Relaxed structures: P63/mmc Ti(0001) on Pm-3n V3Sb(100)

10 cells of Ti(0001) on 3 of V3Sb(100), with [1-100] along [010]; the film is strained by +0.3% and −3.5% in the plane and +0.9% along its normal. The learned potential PET-MAD placed the film on the substrate, for up to three pairs of terminations. DFT then relaxed up to 6 Å on each side of the interface, with the rest of the substrate held and the rest of the film rigid, and the same atoms of each slab alone.

The interface (Sb15Ti50V45), relaxed in r2SCAN+rVV10:
110
Lattice="4.8986 0 0 0 14.6958 0 0 0 35.84" pbc="T T F"
Sb 2.443 2.44 6.956
Sb 2.443 7.338 6.956
Sb 2.443 12.237 6.956
V 1.181 4.887 7.351
V 3.708 4.89 7.354
V 1.181 9.786 7.351
V 3.708 9.788 7.354
V 1.181 14.684 7.351
V 3.708 14.687 7.354
V 4.894 2.45 8.305
V 4.894 7.348 8.305
V 4.894 12.247 8.305
V 2.447 1.234 9.545
V 2.446 3.661 9.539
V 2.447 6.132 9.545
V 2.446 8.56 9.539
V 2.447 11.031 9.545
V 2.446 13.458 9.539
Sb 4.897 -0.001 9.685
Sb 4.897 4.897 9.685
Sb 4.897 9.796 9.685
V 4.898 2.447 10.812
V 4.898 7.346 10.812
V 4.898 12.244 10.812
V 1.225 0 12.043
V 3.674 0 12.043
Sb 2.449 2.449 12.043
V 1.225 4.899 12.043
V 3.674 4.899 12.043
Sb 2.449 7.348 12.043
V 1.225 9.797 12.043
V 3.674 9.797 12.043
Sb 2.449 12.247 12.043
V 0.004 12.244 13.242
V 0 2.462 13.284
V 0 7.33 13.283
V 2.458 11.007 14.411
V 2.459 13.482 14.412
Sb 0.008 0.022 14.483
V 2.457 1.238 14.495
V 2.453 3.662 14.512
Sb 0.004 4.896 14.534
V 2.453 6.131 14.509
V 2.457 8.555 14.496
Sb 0.007 9.772 14.481
V 0.037 12.247 15.607
V 4.884 2.439 15.769
V 4.883 7.355 15.768
Sb 2.506 12.243 16.768
Sb 2.433 2.398 16.987
V 3.7 4.895 17.03
Sb 2.432 7.39 16.985
V 1.193 9.878 16.951
V 3.743 9.851 16.964
V 1.19 14.606 16.96
V 3.744 14.631 16.967
V 1.163 4.895 17.055
V 0.072 12.227 17.906
V 4.884 2.355 18.202
V 4.883 7.433 18.196
Ti 2.357 0.748 19.475
Ti 4.884 4.901 19.509
Ti 2.349 9.056 19.464
Ti 2.458 12.256 19.496
Ti 2.412 3.534 19.557
Ti 2.411 6.268 19.559
Ti 4.826 10.478 19.571
Ti 4.835 14.027 19.554
Ti 4.752 2.035 20.319
Ti 4.75 7.776 20.314
Ti 3.029 10.711 21.838
Ti 0.504 12.254 21.802
Ti 3.03 13.793 21.84
Ti 3.114 4.905 21.953
Ti 0.595 0.329 22.115
Ti 2.856 1.967 22.133
Ti 2.857 7.841 22.129
Ti 0.594 9.478 22.118
Ti 0.633 3.565 22.162
Ti 0.633 6.247 22.163
Ti 2.309 0.497 24.374
Ti 4.758 1.966 24.374
Ti 2.309 3.436 24.374
Ti 4.758 4.905 24.374
Ti 2.309 6.375 24.374
Ti 4.758 7.844 24.374
Ti 2.309 9.314 24.374
Ti 4.758 10.784 24.374
Ti 2.309 12.253 24.374
Ti 4.758 13.723 24.374
Ti 0.597 0.492 26.751
Ti 3.046 1.962 26.751
Ti 0.597 3.431 26.751
Ti 3.046 4.901 26.751
Ti 0.597 6.37 26.751
Ti 3.046 7.84 26.751
Ti 0.597 9.309 26.751
Ti 3.046 10.779 26.751
Ti 0.597 12.248 26.751
Ti 3.046 13.718 26.751
Ti 2.283 0.492 28.942
Ti 4.733 1.961 28.942
Ti 2.283 3.431 28.942
Ti 4.733 4.9 28.942
Ti 2.283 6.37 28.942
Ti 4.733 7.839 28.942
Ti 2.283 9.309 28.942
Ti 4.733 10.779 28.942
Ti 2.283 12.248 28.942
Ti 4.733 13.718 28.942

The strained slab of P63/mmc Ti(0001) alone (Ti50), relaxed in r2SCAN+rVV10:
50
Lattice="4.8986 0 0 0 14.6958 0 0 0 22.4" pbc="T T F"
Ti 2.311 0.494 6.633
Ti 4.757 1.965 6.63
Ti 2.31 3.433 6.635
Ti 4.757 4.903 6.632
Ti 2.31 6.372 6.634
Ti 4.757 7.843 6.632
Ti 2.308 9.312 6.632
Ti 4.758 10.781 6.634
Ti 2.31 12.25 6.633
Ti 4.758 13.721 6.634
Ti 0.602 0.496 8.809
Ti 3.053 1.963 8.811
Ti 0.602 3.433 8.81
Ti 3.051 4.903 8.812
Ti 0.601 6.372 8.809
Ti 3.051 7.842 8.81
Ti 0.603 9.311 8.811
Ti 3.051 10.78 8.81
Ti 0.602 12.251 8.81
Ti 3.05 13.719 8.811
Ti 2.335 0.496 11.2
Ti 4.784 1.965 11.2
Ti 2.335 3.435 11.2
Ti 4.784 4.904 11.2
Ti 2.335 6.374 11.2
Ti 4.784 7.844 11.2
Ti 2.335 9.313 11.2
Ti 4.784 10.783 11.2
Ti 2.335 12.252 11.2
Ti 4.784 13.722 11.2
Ti 0.623 0.491 13.578
Ti 3.073 1.961 13.578
Ti 0.623 3.43 13.578
Ti 3.073 4.9 13.578
Ti 0.623 6.369 13.578
Ti 3.073 7.839 13.578
Ti 0.623 9.309 13.578
Ti 3.073 10.778 13.578
Ti 0.623 12.248 13.578
Ti 3.073 13.717 13.578
Ti 2.31 0.491 15.769
Ti 4.759 1.96 15.769
Ti 2.31 3.43 15.769
Ti 4.759 4.899 15.769
Ti 2.31 6.369 15.769
Ti 4.759 7.839 15.769
Ti 2.31 9.308 15.769
Ti 4.759 10.778 15.769
Ti 2.31 12.247 15.769
Ti 4.759 13.717 15.769

The interface (Sb15Ti50V45), relaxed in r2SCAN+rVV10:
110
Lattice="4.8986 0 0 0 14.6958 0 0 0 35.84" pbc="T T F"
V 4.87 2.449 6.833
V 4.87 7.348 6.833
V 4.87 12.246 6.833
Sb 4.898 -0.001 7.758
Sb 4.898 4.898 7.758
Sb 4.898 9.797 7.758
V 2.448 1.35 7.921
V 2.447 3.545 7.912
V 2.448 6.249 7.921
V 2.447 8.444 7.912
V 2.448 11.147 7.921
V 2.447 13.342 7.912
V 0.002 2.45 9.034
V 0.002 7.349 9.034
V 0.002 12.247 9.034
V 1.22 0 10.296
V 3.683 0.002 10.295
V 1.22 4.899 10.296
V 3.683 4.9 10.295
V 1.22 9.797 10.296
V 3.683 9.799 10.295
Sb 2.452 2.45 10.367
Sb 2.452 7.349 10.367
Sb 2.452 12.247 10.367
V 0.003 2.45 11.557
V 0.003 7.348 11.557
V 0.003 12.247 11.557
Sb 0 0 12.757
V 2.449 1.225 12.757
V 2.449 3.674 12.757
Sb 0 4.899 12.757
V 2.449 6.123 12.757
V 2.449 8.573 12.757
Sb 0 9.797 12.757
V 2.449 11.022 12.757
V 2.449 13.471 12.757
V 0.009 2.447 13.996
V 0.002 7.348 13.999
V 4.897 12.244 13.999
Sb 2.464 2.442 15.138
V 1.231 0.005 15.206
V 1.243 4.883 15.201
V 3.701 4.896 15.23
Sb 2.451 7.339 15.161
V 1.193 9.791 15.216
V 3.644 9.796 15.173
Sb 2.444 12.245 15.159
V 3.689 14.682 15.222
V 0.018 2.438 16.491
V 0.003 7.327 16.549
V 4.887 12.246 16.547
V 2.498 1.234 17.514
V 2.544 3.657 17.5
V 2.28 8.535 17.538
V 2.279 11.034 17.533
V 2.568 6.135 17.558
Sb 4.754 9.785 17.642
V 2.52 13.438 17.557
Sb 0.061 0.002 17.691
Sb 0.1 4.869 17.695
Ti 3.995 2.369 19.465
Ti 1.254 6.773 19.749
Ti 3.644 8.208 19.765
Ti 3.605 11.218 19.801
Ti 1.217 12.651 19.758
Ti 1.488 3.805 19.931
Ti 1.483 0.916 19.971
Ti 3.624 14.086 20.033
Ti 3.658 5.325 20.073
Ti 1.324 9.71 20.059
Ti 4.479 0.944 22.088
Ti 4.509 3.739 22.084
Ti 4.347 9.71 22.134
Ti 2.113 2.378 22.182
Ti 1.915 5.309 22.218
Ti 4.512 6.876 22.155
Ti 2.047 8.133 22.174
Ti 2.023 11.268 22.187
Ti 4.492 12.564 22.16
Ti 1.939 14.085 22.224
Ti 1.278 0.888 24.513
Ti 3.727 2.357 24.513
Ti 1.278 3.827 24.513
Ti 3.727 5.296 24.513
Ti 1.278 6.766 24.513
Ti 3.727 8.236 24.513
Ti 1.278 9.705 24.513
Ti 3.727 11.175 24.513
Ti 1.278 12.644 24.513
Ti 3.727 14.114 24.513
Ti 4.465 0.883 26.89
Ti 2.015 2.353 26.89
Ti 4.465 3.822 26.89
Ti 2.015 5.292 26.89
Ti 4.465 6.761 26.89
Ti 2.015 8.231 26.89
Ti 4.465 9.7 26.89
Ti 2.015 11.17 26.89
Ti 4.465 12.64 26.89
Ti 2.015 14.109 26.89
Ti 1.252 0.883 29.082
Ti 3.702 2.352 29.082
Ti 1.252 3.822 29.082
Ti 3.702 5.291 29.082
Ti 1.252 6.761 29.082
Ti 3.702 8.23 29.082
Ti 1.252 9.7 29.082
Ti 3.702 11.17 29.082
Ti 1.252 12.639 29.082
Ti 3.702 14.109 29.082
